Relaxed surfaces of SbLaTh2Te2 (P-3m1)

Miller indices refer to the conventional cell with roughly a = 4.5 Å, c = 11.0 Å. A slab's termination, or an adsorbate's site, needn't be the most stable one. Unless it was free, the lattice is the bulk crystal's, which may come from another functional.

A (01-12) slab with OH added as an adsorbate (HLa6OSb6Te12Th12), relaxed in RPBE with the first 24 atoms held:
38
Lattice="9.1497 0 0 0 13.5908 0 0 0 22.1848" pbc="T T F"
Sb 2.287 11.36 6.234
Sb 6.862 11.36 6.234
Te 2.287 6.945 6.378
Te 6.862 6.945 6.378
Te 2.287 2.216 6.565
Te 6.862 2.216 6.565
La 0 4.609 6.78
La 4.575 4.609 6.78
Th 0 13.451 6.85
Th 4.575 13.451 6.85
Th 0 9.264 6.864
Th 4.575 9.264 6.864
Th 2.287 11.363 9.641
Th 6.862 11.363 9.641
Sb 0 0 9.842
Sb 4.575 0 9.842
Te 0 4.495 9.802
Te 4.575 4.495 9.802
La 2.287 6.795 9.842
La 6.862 6.795 9.842
Te 0 9.096 9.883
Te 4.575 9.096 9.883
Th 2.287 2.228 10.043
Th 6.862 2.228 10.043
Th 4.569 0.094 12.831
Th 9.148 0.134 12.839
Th 4.573 4.346 12.821
La 9.147 9.012 12.909
La 4.571 9.092 12.903
Th 9.145 4.425 13.145
Te 2.261 11.395 13.148
Te 6.882 11.396 13.148
Te 2.353 6.734 13.257
Te 6.791 6.736 13.254
Sb 2.311 2.215 13.392
Sb 6.832 2.211 13.394
O 9.144 4.583 15.241
H 0.008 4.459 16.198
